Relaxed structures from a DFT study of interstitial H in amorphous In-Zn oxide (In:Zn = 1:5)

They can include metastable forms and reference structures, such as a clean host or a free molecule. Learned potentials proposed many of the starting structures, and made any amorphous part.

A periodic cell (HIn12O78Zn60, charge +1), relaxed in HSE06:
151
Lattice="12.2446 0 0 0 12.2446 0 0 0 12.2446" pbc="T T T"
Zn 3.72 5.964 0.022
O 9.22 11.113 0.107
Zn 7.432 10.211 0.438
O 5.829 11.14 0.427
In 9.575 6.13 0.549
Zn 7.716 3.174 0.659
O 3.913 7.862 0.78
In 5.904 0.965 0.915
Zn 11.905 1.59 0.868
O 5.703 3.122 0.985
O 0.637 6.891 1.01
O 0.789 0.026 1.202
O 10.048 8.056 1.173
O 1.034 2.993 1.28
Zn 3.98 11.046 1.289
O 3.908 0.788 1.647
Zn 0.32 4.931 1.636
In 5.717 6.765 1.643
Zn 11.817 8.572 1.582
O 1.26 9.621 1.587
Zn 2.204 7.888 1.656
Zn 2.142 1.485 1.87
O 7.81 6.347 1.895
O 10.424 1.15 2.018
O 4.075 5.353 2.025
O 10.595 5.053 2.088
In 9.639 11.369 2.158
O 7.964 10.01 2.33
Zn 10.211 3.137 2.445
Zn 8.526 8.152 2.407
O 8.278 3.139 2.519
Zn 5.001 3.703 2.738
O 11.104 10.021 2.892
O 6.301 0.608 3.03
O 4.504 10.597 3.101
In 0.766 11.097 3.099
Zn 6.49 10.876 3.192
Zn 8.092 4.966 3.298
Zn 2.752 5.673 3.514
O 2.575 7.639 3.542
O 5.715 7.708 3.491
O 2.214 0.375 3.603
O 0.89 5.075 3.571
Zn 7.796 1.638 3.721
In 4.284 0.512 3.849
Zn 4.096 8.837 3.779
Zn 11.056 5.754 3.923
O 8.998 0.064 3.97
O 6.289 4.629 4.04
Zn 10.691 1.05 4.055
O 4.169 2.618 4.15
O 11.076 2.921 4.204
O 8.885 7.9 4.312
Zn 10.503 8.951 4.45
O 12.004 12.164 4.66
Zn 5.519 6.221 4.808
Zn 1.193 8.13 4.766
Zn 7.093 8.456 4.792
Zn 0.471 3.761 4.916
O 9.342 5.102 4.851
O 11.644 7.362 4.865
O 1.271 10.051 4.982
O 6.981 10.334 5.009
Zn 1.45 0.742 5.277
O 3.736 5.479 5.325
O 7.991 2.427 5.52
Zn 8.685 11.197 5.518
Zn 9.814 3.344 5.652
Zn 6.725 3.842 5.717
O 4.124 8.845 5.761
O 1.63 2.578 5.948
Zn 8.815 6.642 5.896
O 4.201 11.84 5.945
In 3.568 3.413 5.974
O 10.193 10.059 6.017
O 6.836 7.006 6.112
Zn 2.793 10.306 6.141
Zn 5.445 10.305 6.094
Zn 12.014 10.832 6.208
Zn 3.427 7.097 6.436
O 11.841 4.671 6.49
O 1.564 7.646 6.689
In 11.996 6.619 6.937
Zn 7.152 1.422 6.994
O 5.289 2.262 6.953
O 10.589 2.267 7.125
O 0.914 12.224 7.072
O 8.257 12.066 7.184
Zn 0.23 1.768 7.256
O 6.736 4.592 7.496
O 9.971 7.119 7.48
Zn 4.639 0.502 7.683
Zn 10.053 9.074 7.679
Zn 6.261 6.502 7.901
O 6.069 9.749 7.852
Zn 9.521 1.032 8.136
O 3.355 4.084 8.069
O 11.943 9.723 8.105
O 2.823 9.998 8.148
Zn 11.341 3.884 8.176
O 4.245 6.92 8.253
Zn 5.251 3.63 8.436
H 5.844 10.563 8.376
Zn 8.168 3.899 8.588
Zn 4.434 8.856 8.563
Zn 1.912 11.704 8.633
O 7.895 2.043 8.746
In 1.333 8.602 8.677
Zn 7.795 10.878 8.659
O 3.215 0.89 8.853
O 0.758 6.523 8.942
O 0.465 2.695 8.999
Zn 2.432 2.676 9.067
Zn 2.768 5.736 9.071
O 6.117 11.932 9.129
O 9.849 4.535 9.204
Zn 9.388 6.509 9.319
O 9.198 9.743 9.314
O 7.382 6.545 9.523
Zn 11.116 10.743 9.561
O 10.355 0.234 9.655
Zn 11.98 1.282 10.15
Zn 6.664 1.506 10.176
O 5.915 3.575 10.216
O 5.065 9.182 10.378
O 1.101 12.151 10.38
O 1.71 8.492 10.735
Zn 6.413 7.828 10.761
Zn 5.259 11.184 10.772
Zn 3.045 0.632 10.905
Zn 6.914 5.104 10.882
O 10.394 7.034 10.914
O 2.768 2.632 11.048
Zn 10.377 3.858 11.018
O 2.413 5.504 11.003
In 0.442 6.693 11.102
O 4.993 1.026 11.198
O 11.576 9.867 11.24
Zn 3.478 8.902 11.436
In 9.699 9.051 11.409
Zn 9.415 0.62 11.474
O 10.834 2.047 11.546
Zn 4.598 3.006 11.573
Zn 1.406 3.776 11.677
O 11.978 4.764 11.685
O 8.613 4.543 11.815
O 3.171 10.909 11.776
O 7.69 1.444 11.937
O 5.671 6.226 11.857
O 7.762 8.511 11.902
In 1.046 10.726 11.981

A periodic cell (HIn12O78Zn60, charge +1), relaxed in r2SCAN:
151
Lattice="12.2446 0 0 0 12.2446 0 0 0 12.2446" pbc="T T T"
Zn 3.708 5.972 0.017
O 9.198 11.128 0.134
O 5.829 11.166 0.362
In 9.576 6.177 0.537
Zn 7.408 10.213 0.494
Zn 7.733 3.232 0.674
O 3.919 7.905 0.738
In 5.959 0.979 0.912
Zn 11.899 1.613 0.866
O 5.712 3.14 0.975
O 0.631 6.913 1.012
O 0.804 0.062 1.176
O 10.052 8.105 1.197
Zn 4 11.069 1.249
O 1.044 3.006 1.275
O 3.936 0.812 1.589
Zn 0.318 4.938 1.596
In 5.728 6.81 1.618
Zn 2.215 7.903 1.624
Zn 11.816 8.618 1.588
O 1.265 9.639 1.594
Zn 2.176 1.512 1.838
O 7.83 6.415 1.879
O 4.059 5.377 2.007
O 10.445 1.177 2.058
O 10.59 5.074 2.075
In 9.612 11.44 2.199
Zn 8.537 8.212 2.427
O 7.947 10.071 2.384
O 8.296 3.17 2.517
Zn 10.232 3.155 2.453
Zn 5.006 3.714 2.735
O 11.098 10.081 2.91
O 6.333 0.63 3.05
O 4.505 10.628 3.064
In 0.767 11.136 3.095
Zn 8.117 5.014 3.225
Zn 6.479 10.89 3.299
Zn 2.719 5.689 3.477
O 2.566 7.661 3.517
O 5.688 7.779 3.457
O 2.233 0.406 3.588
O 0.858 5.115 3.554
Zn 7.759 1.746 3.79
Zn 4.062 8.894 3.768
In 4.308 0.507 3.868
O 6.287 4.712 3.927
Zn 11.083 5.816 3.872
O 8.961 0.148 4.05
Zn 10.664 1.098 4.127
O 4.175 2.618 4.132
O 11.103 2.96 4.21
O 8.899 8.023 4.331
Zn 10.523 9.053 4.49
Zn 5.369 6.247 4.669
O 12.007 12.208 4.672
O 9.338 5.171 4.815
Zn 1.193 8.145 4.756
Zn 7.056 8.413 4.819
Zn 0.503 3.798 4.91
O 11.62 7.411 4.862
O 1.266 10.071 4.984
O 6.939 10.298 5.107
Zn 1.455 0.806 5.252
O 3.677 5.479 5.304
O 8.002 2.719 5.495
Zn 8.615 11.203 5.537
Zn 9.909 3.448 5.694
Zn 7.067 4.443 5.684
O 4.098 8.81 5.734
O 6.891 6.773 5.93
Zn 8.937 6.757 5.857
O 1.629 2.618 5.96
In 3.617 3.404 5.987
O 4.29 11.744 5.969
O 10.165 10.164 6.077
Zn 2.823 10.336 6.096
Zn 12.03 10.876 6.221
Zn 5.486 10.132 6.339
O 11.754 4.664 6.476
Zn 3.422 7.083 6.467
O 1.545 7.643 6.669
Zn 7.045 1.846 6.902
In 11.979 6.625 6.944
O 0.968 0.005 7.05
O 8.039 0.078 7.068
O 5.157 2.235 7.085
O 10.578 2.244 7.15
Zn 0.223 1.761 7.257
O 9.974 7.193 7.482
O 6.712 4.694 7.562
Zn 4.699 0.38 7.733
O 6.22 8.924 7.731
H 7.403 11.972 7.748
Zn 6.334 6.809 7.839
Zn 10.052 9.178 7.751
O 3.305 4.095 8.094
O 11.954 9.75 8.113
O 2.854 10.003 8.12
Zn 9.435 1.065 8.172
Zn 11.366 3.882 8.209
O 4.142 6.941 8.3
Zn 5.216 3.752 8.441
Zn 8.182 4.055 8.598
Zn 4.441 8.898 8.586
Zn 1.933 11.685 8.62
O 7.873 2.167 8.731
In 1.366 8.595 8.657
O 3.246 0.824 8.92
Zn 7.292 10.008 8.876
O 6.158 11.644 8.851
O 0.495 2.695 9.009
O 0.728 6.529 8.954
Zn 2.476 2.625 9.062
Zn 2.751 5.744 9.088
O 9.888 4.593 9.213
Zn 9.405 6.599 9.321
O 9.052 9.568 9.36
O 7.414 6.592 9.532
O 10.285 0.205 9.635
Zn 11.36 10.855 9.614
Zn 11.932 1.31 10.121
Zn 6.752 1.743 10.217
O 5.87 3.649 10.24
O 0.871 12.002 10.24
O 5.15 9.255 10.378
O 1.753 8.527 10.732
Zn 5.429 11.267 10.661
Zn 6.414 7.818 10.793
Zn 3.183 0.598 10.928
Zn 6.931 5.144 10.852
O 10.406 7.056 10.932
Zn 10.373 3.876 11.027
O 2.397 5.476 11.018
O 5.149 1.033 11.086
O 2.784 2.556 11.076
In 0.43 6.719 11.108
O 11.579 9.823 11.261
Zn 9.409 0.593 11.448
Zn 3.525 8.967 11.398
In 9.676 9.093 11.414
O 10.818 2.05 11.538
Zn 4.583 3.044 11.6
Zn 1.416 3.755 11.655
O 11.987 4.755 11.691
O 3.153 10.991 11.74
O 8.61 4.571 11.798
O 5.661 6.232 11.84
O 7.745 1.505 11.954
O 7.737 8.505 11.975
In 1.046 10.731 11.981

A periodic cell (HIn12O78Zn60, charge +1), relaxed in HSE06:
151
Lattice="12.2446 0 0 0 12.2446 0 0 0 12.2446" pbc="T T T"
Zn 3.698 6.004 0.018
O 9.216 11.137 0.144
O 5.836 11.177 0.355
In 9.569 6.186 0.538
Zn 7.428 10.238 0.493
Zn 7.726 3.229 0.672
O 3.904 7.91 0.745
In 5.951 0.979 0.908
Zn 11.897 1.623 0.872
O 5.706 3.127 0.974
O 0.628 6.927 0.995
O 0.795 0.07 1.196
O 10.043 8.105 1.185
Zn 4.015 11.077 1.247
O 1.046 3.01 1.28
Zn 11.808 8.64 1.543
O 3.938 0.816 1.588
Zn 0.303 4.954 1.594
In 5.71 6.792 1.633
Zn 2.198 7.92 1.632
O 1.261 9.66 1.594
Zn 2.17 1.503 1.85
O 7.814 6.427 1.865
O 4.058 5.378 2.015
O 10.437 1.181 2.053
O 10.576 5.087 2.075
In 9.618 11.439 2.199
Zn 8.534 8.222 2.412
O 7.951 10.083 2.381
O 8.292 3.176 2.513
Zn 10.22 3.165 2.467
Zn 5.006 3.711 2.741
O 11.097 10.089 2.902
O 6.326 0.634 3.043
O 4.512 10.629 3.065
In 0.767 11.131 3.103
Zn 8.111 5.024 3.209
Zn 6.485 10.896 3.304
Zn 2.715 5.696 3.49
O 2.557 7.665 3.519
O 5.686 7.769 3.453
O 2.246 0.384 3.588
O 0.851 5.115 3.552
Zn 7.763 1.742 3.78
Zn 4.066 8.889 3.769
In 4.311 0.502 3.857
O 6.291 4.714 3.926
Zn 11.078 5.813 3.879
O 8.967 0.143 4.042
Zn 10.676 1.089 4.105
O 4.178 2.603 4.142
O 11.098 2.956 4.211
O 8.9 8.023 4.316
Zn 10.524 9.052 4.484
Zn 5.378 6.24 4.676
O 12.021 12.212 4.66
O 9.32 5.166 4.822
Zn 1.188 8.146 4.767
Zn 7.059 8.405 4.807
Zn 0.498 3.796 4.91
O 11.614 7.407 4.872
O 1.264 10.07 4.985
O 6.944 10.289 5.107
Zn 1.471 0.794 5.251
O 3.682 5.468 5.309
O 8.002 2.71 5.491
Zn 8.617 11.206 5.538
Zn 9.905 3.433 5.688
Zn 7.106 4.452 5.674
O 4.098 8.801 5.733
Zn 8.949 6.769 5.849
O 1.639 2.615 5.943
O 6.899 6.776 5.932
In 3.621 3.395 5.987
O 4.289 11.74 5.966
O 10.174 10.165 6.073
Zn 2.826 10.321 6.105
Zn 12.033 10.883 6.217
Zn 5.487 10.128 6.33
O 11.757 4.666 6.478
Zn 3.412 7.079 6.472
O 1.533 7.632 6.676
Zn 7.046 1.85 6.902
In 11.979 6.616 6.943
O 0.966 0.008 7.046
O 8.033 0.072 7.073
O 5.155 2.234 7.081
Zn 0.229 1.769 7.244
O 10.579 2.242 7.154
O 9.989 7.191 7.481
O 6.727 4.691 7.553
Zn 4.69 0.381 7.729
O 6.216 8.926 7.735
Zn 6.342 6.811 7.841
Zn 10.08 9.172 7.75
H 7.39 11.983 7.75
O 3.31 4.081 8.091
O 11.965 9.754 8.137
O 2.841 9.986 8.124
Zn 9.431 1.059 8.174
Zn 11.359 3.876 8.206
O 4.135 6.934 8.299
Zn 5.226 3.759 8.429
Zn 8.181 4.042 8.602
Zn 4.44 8.887 8.591
Zn 1.919 11.674 8.62
O 7.87 2.16 8.729
In 1.359 8.583 8.655
O 6.17 11.641 8.847
O 3.237 0.806 8.92
O 0.72 6.522 8.948
Zn 7.309 10.009 8.857
O 0.493 2.687 8.997
Zn 2.475 2.615 9.065
Zn 2.747 5.734 9.087
O 9.886 4.588 9.217
Zn 9.406 6.592 9.325
O 9.073 9.574 9.354
O 7.411 6.593 9.539
O 10.284 0.205 9.638
Zn 11.36 10.849 9.645
Zn 11.924 1.31 10.11
Zn 6.759 1.748 10.226
O 5.882 3.654 10.234
O 0.86 11.995 10.247
O 5.131 9.252 10.383
O 1.751 8.487 10.708
Zn 5.435 11.259 10.654
Zn 6.408 7.825 10.809
Zn 3.187 0.597 10.924
Zn 6.921 5.159 10.868
O 10.407 7.057 10.938
Zn 10.377 3.888 11.037
O 2.403 5.467 11.02
O 5.149 1.027 11.084
O 2.785 2.552 11.073
In 0.437 6.708 11.101
O 11.582 9.83 11.31
Zn 3.501 8.976 11.402
In 9.68 9.091 11.405
Zn 9.416 0.602 11.457
O 10.828 2.056 11.537
Zn 4.594 3.026 11.583
Zn 1.431 3.758 11.674
O 11.995 4.763 11.698
O 8.61 4.582 11.811
O 3.132 10.99 11.75
O 5.657 6.248 11.859
O 7.746 8.542 11.947
O 7.739 1.501 11.96
In 1.036 10.768 12.003

A periodic cell (HIn12O78Zn60, charge +1), relaxed in r2SCAN:
151
Lattice="12.2446 0 0 0 12.2446 0 0 0 12.2446" pbc="T T T"
Zn 3.714 5.947 0.039
O 9.162 11.151 0.091
O 5.788 11.256 0.346
Zn 7.364 10.27 0.418
In 9.589 6.134 0.548
Zn 7.715 3.198 0.617
O 3.915 7.856 0.791
In 5.859 1.016 0.908
Zn 11.924 1.581 0.877
O 5.678 3.133 0.952
O 0.628 6.898 1.033
O 0.847 0.045 1.194
O 10.042 8.089 1.171
O 3.737 0.842 1.27
O 1.012 3.031 1.328
Zn 3.971 11.019 1.304
In 5.739 6.798 1.614
Zn 11.8 8.572 1.639
O 1.239 9.61 1.61
Zn 0.329 4.957 1.668
Zn 2.207 7.887 1.67
O 7.825 6.344 1.902
O 10.454 1.146 2.046
O 4.074 5.357 2.027
Zn 2.136 1.624 2.064
O 10.602 5.06 2.102
In 9.62 11.392 2.147
O 7.923 10.044 2.31
Zn 10.229 3.138 2.443
Zn 8.505 8.18 2.39
O 8.279 3.135 2.474
Zn 4.99 3.717 2.739
O 11.102 10.067 2.907
O 6.234 0.659 3.019
O 4.502 10.66 3.099
In 0.78 11.124 3.103
Zn 6.495 10.91 3.23
Zn 8.094 4.957 3.301
Zn 2.757 5.701 3.523
O 5.714 7.742 3.474
O 2.288 0.402 3.625
O 0.898 5.102 3.6
O 2.598 7.671 3.554
Zn 7.781 1.678 3.712
Zn 4.113 8.883 3.807
Zn 11.072 5.79 3.93
O 8.963 0.092 3.976
In 4.338 0.485 4.036
O 6.285 4.594 4.031
Zn 10.681 1.044 4.098
O 4.089 2.607 4.092
O 11.094 2.918 4.204
O 8.91 7.935 4.288
Zn 10.519 8.988 4.461
O 12.04 12.197 4.711
O 9.368 5.105 4.827
Zn 5.515 6.218 4.767
Zn 1.222 8.175 4.781
Zn 7.11 8.484 4.777
Zn 0.469 3.779 4.937
O 11.669 7.402 4.862
O 1.329 10.101 5
O 6.964 10.364 5.03
Zn 1.476 0.764 5.312
O 3.737 5.504 5.324
O 8.01 2.474 5.498
Zn 8.683 11.212 5.531
Zn 9.842 3.359 5.666
Zn 6.71 3.881 5.768
O 4.131 8.872 5.775
Zn 8.834 6.646 5.864
O 1.629 2.596 5.971
In 3.571 3.439 5.983
O 6.867 6.973 6.002
O 10.216 10.107 6.017
O 4.338 11.783 6.001
Zn 2.837 10.35 6.197
Zn 5.568 10.157 6.319
Zn 12.073 10.843 6.269
O 11.827 4.697 6.493
Zn 3.465 7.124 6.471
O 1.592 7.699 6.696
Zn 7.194 1.428 6.949
O 5.344 2.352 6.874
In 12.011 6.66 6.958
O 10.616 2.233 7.121
O 1.046 12.224 7.147
O 8.213 12.03 7.208
Zn 0.251 1.729 7.305
O 6.754 4.722 7.51
O 9.957 7.142 7.459
Zn 4.807 0.489 7.669
Zn 9.991 9.103 7.66
O 6.329 9.244 7.834
Zn 6.351 6.832 7.868
Zn 9.511 0.981 8.119
O 3.357 4.134 8.097
O 11.933 9.732 8.079
Zn 11.362 3.874 8.171
O 2.889 10.092 8.213
O 4.231 7.006 8.292
Zn 5.272 3.754 8.398
Zn 8.192 3.972 8.522
Zn 7.516 10.655 8.548
Zn 4.547 8.988 8.58
O 7.937 2.102 8.687
In 1.377 8.675 8.679
O 3.412 1.047 8.832
Zn 2.097 11.856 8.778
O 0.489 2.708 9.028
O 0.768 6.59 8.957
Zn 2.458 2.715 9.126
Zn 2.805 5.81 9.082
O 6.098 11.966 9.094
O 9.876 4.562 9.189
Zn 9.406 6.543 9.3
O 9.153 9.765 9.302
O 7.415 6.599 9.531
Zn 11.028 10.75 9.49
O 10.395 0.281 9.657
H 4.296 1.116 10.03
Zn 6.721 1.504 10.085
Zn 12.007 1.297 10.196
O 5.917 3.566 10.196
O 5.071 9.198 10.439
O 1.224 0.038 10.506
Zn 5.187 11.177 10.681
Zn 6.928 5.118 10.812
Zn 6.421 7.841 10.753
O 1.661 8.582 10.783
O 4.817 1.065 10.931
O 10.384 7.066 10.912
Zn 10.366 3.857 10.992
O 2.394 5.558 11.008
O 2.745 2.695 11.125
In 0.412 6.739 11.104
O 11.514 9.936 11.191
Zn 9.395 0.633 11.445
Zn 3.47 8.867 11.442
In 9.646 9.083 11.396
Zn 4.576 3.139 11.546
O 10.81 2.06 11.579
Zn 2.804 0.735 11.668
Zn 1.365 3.841 11.689
O 11.943 4.791 11.683
O 8.607 4.554 11.783
O 5.665 6.2 11.83
O 3.167 10.849 11.821
O 7.617 1.457 11.883
O 7.71 8.53 11.971
In 1.028 10.651 11.955

A periodic cell (HIn12O78Zn60, charge +1), relaxed in HSE06:
151
Lattice="12.2446 0 0 0 12.2446 0 0 0 12.2446" pbc="T T T"
Zn 3.711 5.979 0.037
O 9.182 11.163 0.106
O 5.794 11.267 0.337
Zn 7.385 10.295 0.418
Zn 7.708 3.193 0.618
In 9.576 6.143 0.554
O 3.904 7.861 0.797
In 5.857 1.013 0.914
Zn 11.921 1.583 0.88
O 5.673 3.116 0.956
O 0.625 6.909 1.021
O 0.839 0.043 1.207
O 3.74 0.849 1.244
O 10.031 8.085 1.164
O 1.014 3.028 1.325
Zn 3.979 11.038 1.301
In 5.721 6.785 1.63
Zn 11.791 8.581 1.614
O 1.23 9.622 1.613
Zn 0.312 4.964 1.662
Zn 2.193 7.901 1.676
O 7.809 6.356 1.898
O 10.444 1.15 2.039
Zn 2.133 1.6 2.048
O 4.076 5.358 2.036
O 10.589 5.069 2.095
In 9.627 11.39 2.151
O 7.926 10.055 2.308
Zn 8.503 8.189 2.385
O 8.274 3.139 2.474
Zn 10.217 3.147 2.454
Zn 4.989 3.714 2.748
O 11.1 10.069 2.902
O 6.224 0.657 3.018
O 4.506 10.661 3.097
In 0.78 11.119 3.105
Zn 6.497 10.909 3.234
Zn 8.09 4.963 3.298
Zn 2.751 5.707 3.535
O 5.712 7.737 3.471
O 2.305 0.388 3.617
O 0.89 5.101 3.593
O 2.591 7.674 3.555
Zn 7.784 1.669 3.704
Zn 4.114 8.879 3.804
Zn 11.072 5.79 3.932
O 8.97 0.089 3.968
In 4.341 0.479 4.04
O 6.286 4.597 4.037
Zn 10.693 1.039 4.076
O 4.109 2.594 4.115
O 11.089 2.916 4.204
O 8.911 7.94 4.282
Zn 10.521 8.987 4.464
O 12.054 12.2 4.688
O 9.368 5.108 4.827
Zn 5.519 6.217 4.77
Zn 1.22 8.178 4.791
Zn 7.112 8.473 4.779
Zn 0.464 3.782 4.937
O 11.668 7.401 4.87
O 1.328 10.104 4.999
O 6.969 10.353 5.028
Zn 1.486 0.759 5.298
O 3.74 5.495 5.331
O 8.006 2.466 5.492
Zn 8.687 11.21 5.529
Zn 9.835 3.35 5.654
Zn 6.714 3.871 5.765
O 4.13 8.866 5.771
O 1.64 2.596 5.95
Zn 8.846 6.655 5.861
In 3.573 3.434 5.985
O 6.874 6.968 6.009
O 10.228 10.11 6.017
O 4.335 11.785 5.997
Zn 2.838 10.334 6.201
Zn 5.564 10.16 6.306
Zn 12.078 10.852 6.264
O 11.842 4.704 6.501
Zn 3.455 7.123 6.475
O 1.581 7.694 6.705
O 5.339 2.345 6.881
Zn 7.205 1.433 6.955
In 12.015 6.655 6.957
O 10.616 2.239 7.119
O 1.04 12.234 7.133
O 8.223 12.033 7.202
Zn 0.258 1.746 7.286
O 6.758 4.711 7.507
O 9.976 7.146 7.462
Zn 4.789 0.49 7.672
Zn 10.023 9.107 7.667
O 6.316 9.264 7.831
Zn 6.347 6.809 7.87
Zn 9.516 0.982 8.123
O 3.359 4.121 8.092
O 11.944 9.747 8.101
Zn 11.353 3.871 8.169
O 2.873 10.074 8.213
O 4.23 6.997 8.288
Zn 5.276 3.748 8.397
Zn 8.188 3.962 8.536
Zn 7.522 10.655 8.534
Zn 4.544 8.978 8.579
O 7.94 2.097 8.69
In 1.365 8.669 8.685
O 3.396 1.027 8.837
Zn 2.075 11.846 8.768
O 0.488 2.703 9.014
O 0.765 6.592 8.956
Zn 2.457 2.704 9.125
Zn 2.8 5.8 9.08
O 6.106 11.972 9.089
O 9.872 4.559 9.194
Zn 9.408 6.539 9.306
O 9.166 9.762 9.304
O 7.41 6.596 9.535
Zn 11.028 10.747 9.523
O 10.394 0.281 9.661
H 4.297 1.104 10.022
Zn 6.729 1.496 10.088
Zn 12.002 1.301 10.185
O 5.925 3.575 10.196
O 5.058 9.198 10.437
O 1.208 0.026 10.506
Zn 5.205 11.171 10.674
Zn 6.918 5.134 10.833
Zn 6.422 7.852 10.761
O 1.654 8.565 10.772
O 4.817 1.058 10.913
O 10.383 7.063 10.923
Zn 10.373 3.873 11.006
O 2.401 5.553 11.01
O 2.751 2.691 11.117
In 0.419 6.732 11.101
O 11.514 9.935 11.228
Zn 3.457 8.881 11.446
In 9.651 9.077 11.392
Zn 9.404 0.643 11.458
Zn 4.589 3.11 11.536
Zn 2.809 0.727 11.639
O 10.82 2.067 11.576
Zn 1.383 3.841 11.704
O 11.958 4.798 11.687
O 8.606 4.563 11.799
O 3.145 10.847 11.831
O 7.609 1.452 11.89
O 5.664 6.221 11.85
O 7.72 8.566 11.947
In 1.02 10.667 11.97

A periodic cell (HIn12O78Zn60, charge -1), relaxed in r2SCAN:
151
Lattice="12.2446 0 0 0 12.2446 0 0 0 12.2446" pbc="T T T"
O 9.179 11.1 0.121
Zn 7.405 10.155 0.519
In 9.497 6.196 0.623
O 5.828 11.133 0.564
Zn 7.723 3.222 0.71
O 3.893 7.884 0.693
Zn 11.865 1.604 0.798
In 5.92 0.979 0.914
O 5.701 3.153 0.934
O 0.593 6.944 0.983
O 0.76 0.055 1.065
O 0.99 3.042 1.166
O 9.957 8.113 1.31
Zn 3.919 11.048 1.29
O 3.875 0.826 1.514
O 1.26 9.661 1.55
Zn 0.292 4.952 1.558
In 5.705 6.832 1.561
Zn 2.194 7.934 1.594
Zn 11.777 8.631 1.572
Zn 2.103 1.565 1.738
O 4.036 5.394 1.944
O 10.444 1.163 2.03
O 7.784 6.344 1.97
O 10.579 5.039 2.076
In 9.605 11.389 2.183
Zn 10.186 3.126 2.436
O 7.912 10.065 2.407
O 8.25 3.119 2.571
Zn 4.958 3.763 2.666
Zn 8.313 8.166 2.685
O 11.124 10.077 2.897
O 6.247 0.652 3.047
O 4.403 10.652 3.105
In 0.779 11.165 3.063
Zn 6.391 10.87 3.282
O 2.069 0.552 3.428
Zn 8.045 4.94 3.36
Zn 2.712 5.719 3.435
O 5.722 7.763 3.389
O 0.862 5.068 3.515
O 2.567 7.685 3.478
In 4.162 0.644 3.72
Zn 4.121 8.849 3.741
Zn 7.756 1.617 3.793
Zn 11.041 5.761 3.906
O 9.022 0.091 4.021
O 3.949 2.758 3.957
O 6.241 4.59 4.043
Zn 10.742 1.047 4.094
O 10.982 2.942 4.228
Zn 10.503 8.944 4.407
O 8.79 8.116 4.513
Zn 5.567 6.284 4.671
Zn 1.209 8.189 4.733
O 12.068 12.188 4.71
O 11.672 7.368 4.822
Zn 0.407 3.75 4.857
O 9.324 5.152 4.857
O 1.406 10.093 4.952
O 6.884 10.535 5.118
O 3.718 5.591 5.215
Zn 1.643 0.664 5.336
Zn 8.771 11.094 5.487
O 7.911 2.393 5.599
Zn 9.712 3.369 5.679
O 4.322 8.81 5.733
Zn 6.439 8.781 5.736
O 3.577 12.234 5.699
In 3.391 3.582 5.837
Zn 6.51 3.744 5.752
Zn 8.717 6.738 5.85
O 1.541 2.59 5.914
O 10.327 10.058 6.004
Zn 3.091 10.339 5.98
O 6.738 6.945 6.136
Zn 12.131 10.832 6.208
Zn 3.496 7.132 6.412
O 11.828 4.659 6.478
O 1.61 7.633 6.626
O 5.07 2.651 6.712
Zn 6.152 11.298 6.72
In 12.009 6.622 6.909
Zn 7.12 1.26 7.007
O 0.84 0.024 7.16
Zn 4.582 0.77 7.23
Zn 0.142 1.786 7.177
O 10.491 2.273 7.154
O 8.36 11.831 7.271
O 6.757 4.593 7.527
O 9.964 7.079 7.459
Zn 10.177 9.017 7.61
O 6.399 9.584 7.67
Zn 6.216 6.463 7.946
O 2.96 10.054 8.036
O 3.256 4.228 8.053
O 12.037 9.691 8.079
Zn 9.52 0.911 8.15
Zn 11.317 3.892 8.177
O 4.252 7.03 8.261
Zn 5.156 3.722 8.397
Zn 4.676 9.056 8.384
Zn 8.201 3.849 8.511
Zn 2.072 11.762 8.517
In 1.492 8.629 8.579
O 3.342 1.007 8.691
O 7.874 1.982 8.7
Zn 7.879 10.415 8.684
O 0.748 6.584 8.915
O 0.447 2.702 8.974
Zn 2.411 2.72 8.957
H 6.242 11.956 8.96
Zn 2.749 5.83 9.055
O 9.826 4.55 9.21
Zn 9.394 6.557 9.316
O 9.389 9.494 9.355
O 7.396 6.563 9.527
Zn 11.177 10.645 9.545
O 10.407 0.144 9.67
O 6.769 11.686 9.739
Zn 12.017 1.243 10.101
O 5.902 3.578 10.163
Zn 6.772 1.601 10.258
O 5.098 9.192 10.305
O 1.231 12.182 10.299
Zn 6.404 7.824 10.713
O 1.708 8.57 10.68
Zn 3.117 0.666 10.778
Zn 6.935 5.089 10.833
Zn 5.284 11.093 10.93
O 2.791 2.665 10.965
Zn 10.356 3.887 11.025
O 2.375 5.567 10.976
O 10.364 7.029 10.975
O 5.053 1 11.118
In 0.398 6.761 11.068
Zn 3.496 8.869 11.32
O 11.586 9.856 11.294
Zn 9.422 0.576 11.442
O 10.808 2.047 11.469
Zn 4.595 3.019 11.536
In 9.691 9.049 11.495
Zn 1.392 3.798 11.56
O 11.978 4.787 11.626
O 3.251 10.892 11.726
O 8.597 4.568 11.838
O 5.66 6.207 11.798
O 7.711 8.48 11.93
In 1.103 10.736 11.905
O 7.746 1.487 12.001
Zn 3.699 5.941 12.238
